Relaxed structures from a DFT study of Mn on Ga's site at the threading edge (a-type) dislocation in GaN (P63mc)

They can include metastable forms and reference structures, such as a clean host or a free molecule. Learned potentials proposed many of the starting structures, and made any amorphous part.

The defect in the perfect supercell (Ga335MnN336, charge -2, net moment 5 μB), relaxed in r2SCAN:
672
Lattice="17.5099 -19.2996 0 20.6935 19.2996 0 0 0 10.3674" pbc="T T T"
N 15.917 -14.699 1.945
N 19.103 -14.699 1.945
N 22.288 -14.703 1.946
N 11.14 -11.947 1.949
N 14.322 -11.943 1.948
N 17.51 -11.944 1.944
N 20.698 -11.943 1.948
N 23.879 -11.947 1.949
N 9.55 -9.191 1.95
N 12.732 -9.188 1.949
N 15.917 -9.189 1.948
N 19.102 -9.189 1.948
N 22.287 -9.188 1.949
N 25.47 -9.19 1.95
N 7.959 -6.434 1.95
N 11.142 -6.433 1.95
N 14.326 -6.433 1.95
N 17.51 -6.433 1.95
N 20.694 -6.433 1.95
N 23.878 -6.433 1.95
N 27.061 -6.434 1.95
N 30.244 -6.435 1.95
N 6.368 -3.678 1.948
N 9.551 -3.677 1.949
N 12.734 -3.677 1.95
N 28.652 -3.677 1.949
N 31.835 -3.679 1.948
N 1.596 -0.924 1.945
N 4.778 -0.921 1.944
N 7.961 -0.92 1.948
N 11.144 -0.92 1.95
N 27.06 -0.92 1.95
N 30.242 -0.92 1.948
N 33.425 -0.922 1.944
N 36.607 -0.924 1.945
N 3.189 1.835 1.945
N 6.373 1.838 1.948
N 9.554 1.838 1.949
N 28.649 1.838 1.949
N 31.83 1.838 1.948
N 35.014 1.835 1.945
N 7.961 4.596 1.949
N 11.144 4.595 1.95
N 27.059 4.595 1.95
N 30.242 4.595 1.949
N 33.425 4.596 1.946
N 9.552 7.352 1.95
N 25.468 7.351 1.95
N 28.651 7.352 1.95
N 11.143 10.108 1.95
N 14.326 10.107 1.95
N 17.51 10.107 1.95
N 20.693 10.107 1.95
N 23.877 10.107 1.95
N 27.061 10.107 1.95
N 15.917 12.862 1.949
N 19.101 12.863 1.949
N 22.285 12.863 1.949
N 25.47 12.862 1.949
N 17.507 15.616 1.948
N 20.693 15.619 1.945
N 23.879 15.617 1.948
N 15.918 -3.677 1.95
N 19.102 -3.677 1.95
N 22.285 -3.677 1.95
N 25.469 -3.676 1.95
N 14.327 -0.92 1.95
N 17.51 -0.92 1.95
N 20.693 -0.92 1.95
N 23.877 -0.92 1.95
N 12.736 1.837 1.95
N 15.919 1.837 1.95
N 19.102 1.837 1.95
N 22.285 1.837 1.95
N 25.467 1.837 1.95
N 14.327 4.594 1.95
N 17.51 4.594 1.95
N 20.693 4.594 1.95
N 23.876 4.594 1.95
N 12.735 7.351 1.95
N 15.918 7.351 1.95
N 19.101 7.351 1.95
N 22.285 7.351 1.95
N 17.51 -17.462 2.054
Ga 14.332 -15.628 2.576
Ga 17.51 -15.633 2.59
Ga 20.687 -15.628 2.576
Ga 12.736 -12.869 2.585
Ga 15.918 -12.87 2.581
Ga 19.101 -12.87 2.581
Ga 22.284 -12.869 2.585
Ga 11.143 -10.111 2.588
Ga 14.326 -10.111 2.587
Ga 17.51 -10.113 2.585
Ga 20.694 -10.111 2.587
Ga 23.877 -10.111 2.588
Ga 27.061 -10.11 2.588
Ga 9.55 -7.353 2.588
Ga 12.734 -7.353 2.588
Ga 15.918 -7.354 2.588
Ga 19.101 -7.354 2.588
Ga 22.286 -7.353 2.588
Ga 25.469 -7.353 2.588
Ga 28.653 -7.353 2.588
Ga 4.774 -4.596 2.587
Ga 7.957 -4.595 2.588
Ga 11.141 -4.595 2.588
Ga 14.326 -4.596 2.588
Ga 17.51 -4.597 2.588
Ga 20.693 -4.596 2.589
Ga 23.878 -4.596 2.589
Ga 27.062 -4.595 2.588
Ga 30.246 -4.595 2.588
Ga 3.181 -1.837 2.581
Ga 6.364 -1.837 2.585
Ga 9.549 -1.838 2.588
Ga 12.734 -1.839 2.588
Ga 15.918 -1.839 2.589
Ga 19.102 -1.839 2.589
Ga 22.285 -1.839 2.589
Ga 25.47 -1.838 2.589
Ga 28.654 -1.838 2.588
Ga 31.839 -1.837 2.585
Ga 35.022 -1.837 2.581
Ga 1.584 0.923 2.59
Ga 4.772 0.92 2.581
Ga 7.958 0.919 2.587
Ga 11.143 0.918 2.588
Ga 14.326 0.918 2.589
Ga 17.51 0.918 2.589
Ga 20.693 0.918 2.589
Ga 23.877 0.918 2.589
Ga 27.061 0.919 2.588
Ga 30.245 0.919 2.587
Ga 33.431 0.92 2.581
Ga 36.619 0.923 2.59
Ga 6.364 3.675 2.585
Ga 9.55 3.675 2.588
Ga 12.734 3.675 2.589
Ga 15.918 3.675 2.589
Ga 19.102 3.675 2.589
Ga 22.285 3.675 2.589
Ga 25.469 3.675 2.589
Ga 28.653 3.675 2.588
Ga 31.839 3.675 2.585
Ga 7.958 6.432 2.587
Ga 11.142 6.432 2.588
Ga 14.326 6.432 2.589
Ga 17.51 6.432 2.589
Ga 20.693 6.433 2.589
Ga 23.877 6.433 2.589
Ga 27.061 6.432 2.588
Ga 30.245 6.432 2.587
Ga 12.734 9.189 2.589
Ga 15.918 9.19 2.588
Ga 19.102 9.19 2.588
Ga 22.285 9.19 2.588
Ga 25.469 9.19 2.588
Ga 28.653 9.189 2.588
Ga 14.326 11.946 2.588
Ga 17.51 11.947 2.588
Ga 20.693 11.947 2.587
Ga 23.876 11.947 2.588
Ga 27.06 11.946 2.588
Ga 15.919 14.703 2.587
Ga 19.103 14.706 2.585
Ga 22.284 14.706 2.585
Ga 20.693 17.468 2.576
N 14.323 -15.623 4.531
N 20.696 -15.623 4.531
N 12.733 -12.866 4.539
N 15.916 -12.86 4.535
N 19.104 -12.86 4.535
N 22.287 -12.866 4.539
N 11.142 -10.109 4.541
N 14.325 -10.106 4.54
N 17.51 -10.108 4.539
N 20.695 -10.106 4.54
N 23.878 -10.109 4.541
N 27.061 -10.11 4.542
N 9.551 -7.353 4.541
N 12.734 -7.351 4.541
N 15.918 -7.352 4.541
N 19.102 -7.352 4.541
N 22.286 -7.351 4.542
N 25.469 -7.352 4.542
N 28.652 -7.353 4.542
N 4.777 -4.599 4.54
N 7.96 -4.596 4.541
N 11.143 -4.595 4.542
N 14.326 -4.595 4.542
N 17.51 -4.595 4.542
N 20.694 -4.595 4.542
N 23.877 -4.595 4.542
N 27.06 -4.596 4.542
N 30.243 -4.597 4.541
N 3.188 -1.844 4.535
N 6.369 -1.84 4.539
N 9.552 -1.839 4.541
N 12.735 -1.839 4.542
N 15.918 -1.839 4.542
N 19.102 -1.839 4.542
N 22.285 -1.839 4.542
N 25.468 -1.839 4.542
N 28.651 -1.839 4.541
N 31.834 -1.84 4.539
N 35.015 -1.844 4.535
N 4.782 0.917 4.535
N 7.963 0.918 4.54
N 11.145 0.918 4.542
N 14.327 0.918 4.542
N 17.51 0.918 4.542
N 20.693 0.918 4.542
N 23.876 0.918 4.542
N 27.059 0.918 4.542
N 30.24 0.918 4.54
N 33.421 0.917 4.535
N 6.369 3.676 4.539
N 9.552 3.676 4.541
N 12.735 3.675 4.542
N 15.918 3.675 4.542
N 19.102 3.675 4.542
N 22.285 3.675 4.542
N 25.468 3.675 4.542
N 28.651 3.676 4.541
N 31.834 3.676 4.539
N 7.96 6.433 4.541
N 11.143 6.432 4.542
N 14.326 6.432 4.542
N 17.51 6.432 4.542
N 20.693 6.432 4.542
N 23.877 6.432 4.542
N 27.06 6.432 4.542
N 30.243 6.433 4.541
N 12.734 9.189 4.542
N 15.918 9.189 4.542
N 19.101 9.189 4.542
N 22.285 9.189 4.542
N 25.469 9.189 4.542
N 28.652 9.189 4.541
N 14.325 11.945 4.542
N 17.509 11.945 4.541
N 20.693 11.945 4.541
N 23.877 11.945 4.541
N 27.061 11.945 4.541
N 15.916 14.7 4.54
N 19.101 14.701 4.539
N 22.286 14.701 4.539
N 20.693 17.457 4.531
N 17.51 -15.61 4.552
N 1.604 0.911 4.552
N 36.599 0.911 4.552
Ga 17.51 -17.462 5.169
Ga 15.916 -14.704 5.176
Ga 19.103 -14.704 5.176
Ga 22.281 -14.708 5.176
Ga 17.51 -11.952 5.177
Ga 11.144 -11.949 5.179
Ga 14.327 -11.949 5.177
Ga 20.692 -11.949 5.177
Ga 23.875 -11.949 5.179
Ga 9.551 -9.191 5.18
Ga 12.734 -9.191 5.179
Ga 15.918 -9.193 5.179
Ga 19.101 -9.193 5.179
Ga 22.285 -9.191 5.18
Ga 25.468 -9.191 5.18
Ga 7.958 -6.433 5.18
Ga 11.142 -6.434 5.18
Ga 14.326 -6.435 5.18
Ga 17.51 -6.435 5.18
Ga 20.693 -6.435 5.18
Ga 23.877 -6.434 5.18
Ga 27.061 -6.434 5.18
Ga 30.245 -6.433 5.18
Ga 6.366 -3.676 5.179
Ga 9.55 -3.676 5.18
Ga 12.734 -3.677 5.18
Ga 15.918 -3.677 5.18
Ga 19.101 -3.678 5.181
Ga 22.285 -3.677 5.181
Ga 25.469 -3.677 5.18
Ga 28.654 -3.676 5.18
Ga 31.837 -3.676 5.179
Ga 1.592 -0.922 5.176
Ga 4.772 -0.918 5.177
Ga 7.957 -0.919 5.179
Ga 11.142 -0.92 5.18
Ga 14.326 -0.92 5.181
Ga 17.51 -0.92 5.181
Ga 20.693 -0.92 5.181
Ga 23.877 -0.92 5.181
Ga 27.062 -0.92 5.18
Ga 30.246 -0.919 5.179
Ga 33.431 -0.918 5.177
Ga 36.611 -0.922 5.175
Ga 3.185 1.838 5.176
Ga 6.366 1.837 5.177
Ga 9.55 1.837 5.18
Ga 12.734 1.837 5.18
Ga 15.918 1.837 5.181
Ga 19.102 1.837 5.181
Ga 22.285 1.837 5.181
Ga 25.469 1.837 5.18
Ga 28.653 1.837 5.18
Ga 31.837 1.837 5.177
Ga 35.018 1.838 5.176
Ga 7.957 4.593 5.179
Ga 11.142 4.594 5.18
Ga 14.326 4.594 5.181
Ga 17.51 4.594 5.181
Ga 20.694 4.595 5.181
Ga 23.877 4.594 5.181
Ga 27.061 4.594 5.18
Ga 30.246 4.594 5.179
Ga 33.432 4.592 5.176
Ga 9.55 7.351 5.18
Ga 12.734 7.351 5.18
Ga 15.918 7.352 5.181
Ga 19.102 7.352 5.181
Ga 22.285 7.352 5.181
Ga 25.469 7.352 5.18
Ga 28.654 7.351 5.18
Ga 11.142 10.108 5.18
Ga 14.326 10.108 5.18
Ga 17.51 10.109 5.18
Ga 20.694 10.11 5.18
Ga 23.877 10.109 5.18
Ga 27.061 10.108 5.18
Ga 15.918 12.866 5.18
Ga 19.102 12.868 5.179
Ga 22.285 12.868 5.179
Ga 25.469 12.866 5.179
Ga 17.51 15.624 5.177
Ga 20.693 15.627 5.176
Ga 23.877 15.624 5.177
N 17.51 -17.462 7.126
N 15.906 -14.698 7.12
N 19.113 -14.698 7.12
N 22.29 -14.702 7.129
N 11.14 -11.946 7.132
N 14.323 -11.944 7.13
N 17.51 -11.947 7.131
N 20.697 -11.943 7.13
N 23.879 -11.946 7.132
N 9.55 -9.19 7.133
N 12.732 -9.188 7.132
N 15.918 -9.19 7.132
N 19.102 -9.19 7.132
N 22.287 -9.188 7.133
N 25.47 -9.19 7.133
N 7.959 -6.434 7.133
N 11.142 -6.433 7.133
N 14.326 -6.433 7.133
N 17.51 -6.433 7.133
N 20.694 -6.433 7.133
N 23.878 -6.433 7.133
N 27.061 -6.434 7.133
N 30.244 -6.435 7.133
N 6.368 -3.678 7.132
N 9.551 -3.677 7.133
N 12.734 -3.677 7.133
N 15.918 -3.677 7.134
N 19.102 -3.677 7.134
N 22.285 -3.677 7.134
N 25.469 -3.676 7.134
N 28.652 -3.677 7.133
N 31.835 -3.678 7.132
N 1.592 -0.934 7.12
N 4.776 -0.92 7.13
N 7.96 -0.92 7.132
N 11.143 -0.92 7.133
N 14.327 -0.92 7.134
N 17.51 -0.92 7.134
N 20.693 -0.92 7.134
N 23.877 -0.92 7.134
N 27.06 -0.92 7.133
N 30.243 -0.92 7.132
N 33.427 -0.92 7.13
N 36.611 -0.934 7.12
N 3.196 1.844 7.12
N 6.373 1.838 7.13
N 9.554 1.838 7.132
N 12.736 1.837 7.133
N 15.919 1.837 7.134
N 19.102 1.837 7.134
N 22.285 1.837 7.134
N 25.467 1.837 7.133
N 28.649 1.838 7.132
N 31.83 1.838 7.13
N 35.007 1.843 7.12
N 7.962 4.595 7.132
N 11.144 4.594 7.133
N 14.327 4.594 7.134
N 17.51 4.594 7.134
N 20.693 4.594 7.134
N 23.876 4.594 7.134
N 27.059 4.595 7.133
N 30.241 4.595 7.132
N 33.423 4.597 7.129
N 9.552 7.352 7.133
N 12.735 7.351 7.134
N 15.918 7.351 7.134
N 19.101 7.351 7.134
N 22.285 7.351 7.134
N 25.468 7.351 7.133
N 28.651 7.352 7.133
N 11.143 10.109 7.133
N 14.326 10.107 7.133
N 17.509 10.107 7.133
N 20.693 10.107 7.133
N 23.877 10.107 7.133
N 27.06 10.107 7.133
N 15.917 12.862 7.132
N 19.101 12.862 7.132
N 22.286 12.862 7.132
N 25.47 12.863 7.132
N 17.507 15.617 7.13
N 20.693 15.617 7.129
N 23.879 15.617 7.13
Ga 14.329 -15.626 7.77
Ga 17.51 -15.616 7.77
Ga 20.691 -15.626 7.77
Ga 12.735 -12.868 7.77
Ga 15.916 -12.871 7.773
Ga 19.103 -12.871 7.773
Ga 22.284 -12.868 7.77
Ga 11.143 -10.111 7.771
Ga 14.325 -10.111 7.771
Ga 17.51 -10.114 7.771
Ga 20.694 -10.111 7.771
Ga 23.877 -10.11 7.771
Ga 27.061 -10.11 7.772
Ga 9.55 -7.353 7.772
Ga 12.734 -7.353 7.772
Ga 15.918 -7.355 7.772
Ga 19.101 -7.355 7.772
Ga 22.286 -7.353 7.772
Ga 25.469 -7.353 7.772
Ga 28.653 -7.353 7.772
Ga 4.774 -4.596 7.771
Ga 7.957 -4.595 7.771
Ga 11.141 -4.595 7.772
Ga 14.326 -4.596 7.772
Ga 17.51 -4.597 7.772
Ga 20.694 -4.597 7.772
Ga 23.878 -4.596 7.772
Ga 27.062 -4.596 7.772
Ga 30.246 -4.595 7.772
Ga 3.179 -1.838 7.773
Ga 6.363 -1.837 7.771
Ga 9.549 -1.838 7.772
Ga 12.734 -1.839 7.772
Ga 15.918 -1.839 7.772
Ga 19.102 -1.839 7.772
Ga 22.285 -1.839 7.772
Ga 25.47 -1.838 7.772
Ga 28.654 -1.838 7.772
Ga 31.84 -1.837 7.771
Ga 35.024 -1.838 7.773
Ga 1.599 0.914 7.77
Ga 4.773 0.921 7.773
Ga 7.958 0.919 7.771
Ga 11.143 0.918 7.772
Ga 14.326 0.918 7.772
Ga 17.51 0.918 7.773
Ga 20.693 0.918 7.773
Ga 23.877 0.918 7.772
Ga 27.061 0.919 7.772
Ga 30.245 0.919 7.771
Ga 33.43 0.921 7.773
Ga 36.604 0.914 7.77
Ga 6.365 3.675 7.77
Ga 9.55 3.675 7.771
Ga 12.734 3.675 7.772
Ga 15.918 3.675 7.772
Ga 19.102 3.675 7.773
Ga 22.285 3.675 7.772
Ga 25.469 3.675 7.772
Ga 28.653 3.675 7.771
Ga 31.838 3.675 7.77
Ga 7.958 6.432 7.771
Ga 11.142 6.432 7.772
Ga 14.326 6.432 7.772
Ga 17.51 6.432 7.772
Ga 20.693 6.433 7.772
Ga 23.877 6.433 7.772
Ga 27.061 6.432 7.772
Ga 30.245 6.432 7.771
Ga 12.734 9.189 7.772
Ga 15.918 9.19 7.772
Ga 19.102 9.19 7.772
Ga 22.285 9.19 7.772
Ga 25.469 9.19 7.772
Ga 28.653 9.189 7.772
Ga 14.326 11.946 7.772
Ga 17.51 11.947 7.771
Ga 20.693 11.947 7.771
Ga 23.877 11.947 7.771
Ga 27.06 11.946 7.772
Ga 15.919 14.703 7.771
Ga 19.102 14.705 7.77
Ga 22.285 14.705 7.77
Ga 20.693 17.463 7.77
N 14.321 -15.621 9.721
N 20.699 -15.621 9.721
N 17.51 -15.51 9.679
N 12.729 -12.864 9.723
N 22.29 -12.863 9.723
N 15.904 -12.842 9.723
N 19.116 -12.842 9.723
N 11.14 -10.108 9.725
N 14.321 -10.1 9.723
N 17.51 -10.103 9.723
N 20.699 -10.099 9.723
N 23.879 -10.108 9.725
N 27.062 -10.11 9.725
N 9.551 -7.353 9.725
N 25.47 -7.352 9.725
N 28.652 -7.354 9.725
N 12.732 -7.349 9.725
N 15.918 -7.35 9.725
N 19.102 -7.35 9.725
N 22.287 -7.349 9.725
N 4.781 -4.606 9.723
N 7.961 -4.597 9.725
N 11.143 -4.595 9.725
N 14.326 -4.595 9.725
N 17.51 -4.595 9.725
N 20.694 -4.595 9.726
N 23.877 -4.594 9.726
N 27.06 -4.596 9.725
N 30.242 -4.598 9.725
N 3.198 -1.864 9.723
N 35.005 -1.864 9.723
N 6.373 -1.842 9.723
N 9.553 -1.839 9.725
N 12.736 -1.839 9.725
N 15.918 -1.839 9.726
N 19.102 -1.839 9.726
N 22.285 -1.838 9.726
N 25.468 -1.839 9.725
N 28.65 -1.84 9.725
N 31.83 -1.842 9.723
N 1.69 0.861 9.679
N 4.805 0.918 9.723
N 7.971 0.918 9.723
N 11.147 0.918 9.725
N 14.328 0.918 9.726
N 17.51 0.918 9.726
N 20.693 0.918 9.726
N 23.875 0.918 9.726
N 27.056 0.918 9.725
N 30.232 0.918 9.723
N 33.398 0.918 9.723
N 36.513 0.861 9.679
N 6.373 3.678 9.723
N 9.554 3.676 9.725
N 12.736 3.675 9.726
N 15.919 3.675 9.726
N 19.102 3.675 9.726
N 22.285 3.675 9.726
N 25.467 3.675 9.726
N 28.649 3.676 9.725
N 31.83 3.678 9.723
N 7.962 6.434 9.724
N 11.144 6.433 9.725
N 14.327 6.432 9.726
N 17.51 6.432 9.726
N 20.693 6.432 9.726
N 23.876 6.432 9.726
N 27.059 6.433 9.725
N 30.241 6.434 9.724
N 12.734 9.188 9.725
N 15.918 9.188 9.725
N 19.101 9.188 9.725
N 22.285 9.188 9.725
N 25.469 9.188 9.725
N 28.652 9.189 9.725
N 14.324 11.942 9.725
N 17.509 11.943 9.725
N 20.693 11.943 9.724
N 23.877 11.943 9.725
N 27.063 11.943 9.725
N 15.912 14.693 9.723
N 19.101 14.697 9.723
N 22.286 14.697 9.723
N 20.693 17.454 9.721
Mn 17.51 -17.461 10.357
Ga 15.927 -14.7 10.352
Ga 19.092 -14.7 10.352
Ga 22.281 -14.707 10.359
Ga 17.51 -11.951 10.356
Ga 11.142 -11.949 10.362
Ga 14.322 -11.941 10.362
Ga 20.698 -11.941 10.362
Ga 23.877 -11.949 10.362
Ga 9.55 -9.191 10.364
Ga 12.732 -9.188 10.363
Ga 15.917 -9.192 10.362
Ga 19.102 -9.192 10.362
Ga 22.287 -9.188 10.363
Ga 25.469 -9.191 10.364
Ga 7.959 -6.434 10.363
Ga 11.141 -6.433 10.364
Ga 14.326 -6.434 10.363
Ga 17.51 -6.435 10.363
Ga 20.694 -6.434 10.364
Ga 23.878 -6.433 10.364
Ga 27.061 -6.434 10.364
Ga 30.244 -6.434 10.364
Ga 6.366 -3.677 10.362
Ga 9.55 -3.676 10.363
Ga 12.734 -3.677 10.364
Ga 15.918 -3.677 10.364
Ga 19.101 -3.677 10.364
Ga 22.285 -3.677 10.364
Ga 25.47 -3.676 10.364
Ga 28.653 -3.677 10.363
Ga 31.837 -3.677 10.362
Ga 1.601 -0.914 10.352
Ga 4.773 -0.918 10.356
Ga 7.958 -0.919 10.362
Ga 11.142 -0.92 10.364
Ga 14.326 -0.92 10.364
Ga 17.51 -0.92 10.364
Ga 20.693 -0.92 10.364
Ga 23.877 -0.92 10.364
Ga 27.061 -0.919 10.364
Ga 30.245 -0.919 10.362
Ga 33.43 -0.919 10.356
Ga 36.602 -0.914 10.352
Ga 3.183 1.826 10.352
Ga 6.375 1.838 10.362
Ga 9.554 1.837 10.363
Ga 12.736 1.837 10.364
Ga 15.918 1.837 10.364
Ga 19.102 1.837 10.364
Ga 22.285 1.837 10.364
Ga 25.467 1.837 10.364
Ga 28.649 1.838 10.363
Ga 31.828 1.838 10.362
Ga 35.02 1.826 10.352
Ga 7.958 4.595 10.362
Ga 11.143 4.594 10.364
Ga 14.326 4.594 10.364
Ga 17.51 4.594 10.364
Ga 20.693 4.594 10.364
Ga 23.877 4.594 10.364
Ga 27.06 4.595 10.364
Ga 30.245 4.595 10.362
Ga 33.432 4.592 10.359
Ga 9.551 7.351 10.364
Ga 12.734 7.351 10.364
Ga 15.918 7.351 10.364
Ga 19.102 7.351 10.364
Ga 22.285 7.351 10.364
Ga 25.469 7.351 10.364
Ga 28.653 7.351 10.364
Ga 11.143 10.108 10.364
Ga 14.325 10.107 10.364
Ga 17.51 10.108 10.364
Ga 20.693 10.108 10.364
Ga 23.877 10.108 10.364
Ga 27.061 10.107 10.364
Ga 15.916 12.862 10.363
Ga 19.102 12.866 10.362
Ga 22.285 12.866 10.362
Ga 25.47 12.862 10.363
Ga 17.506 15.615 10.362
Ga 20.693 15.627 10.359
Ga 23.881 15.615 10.362
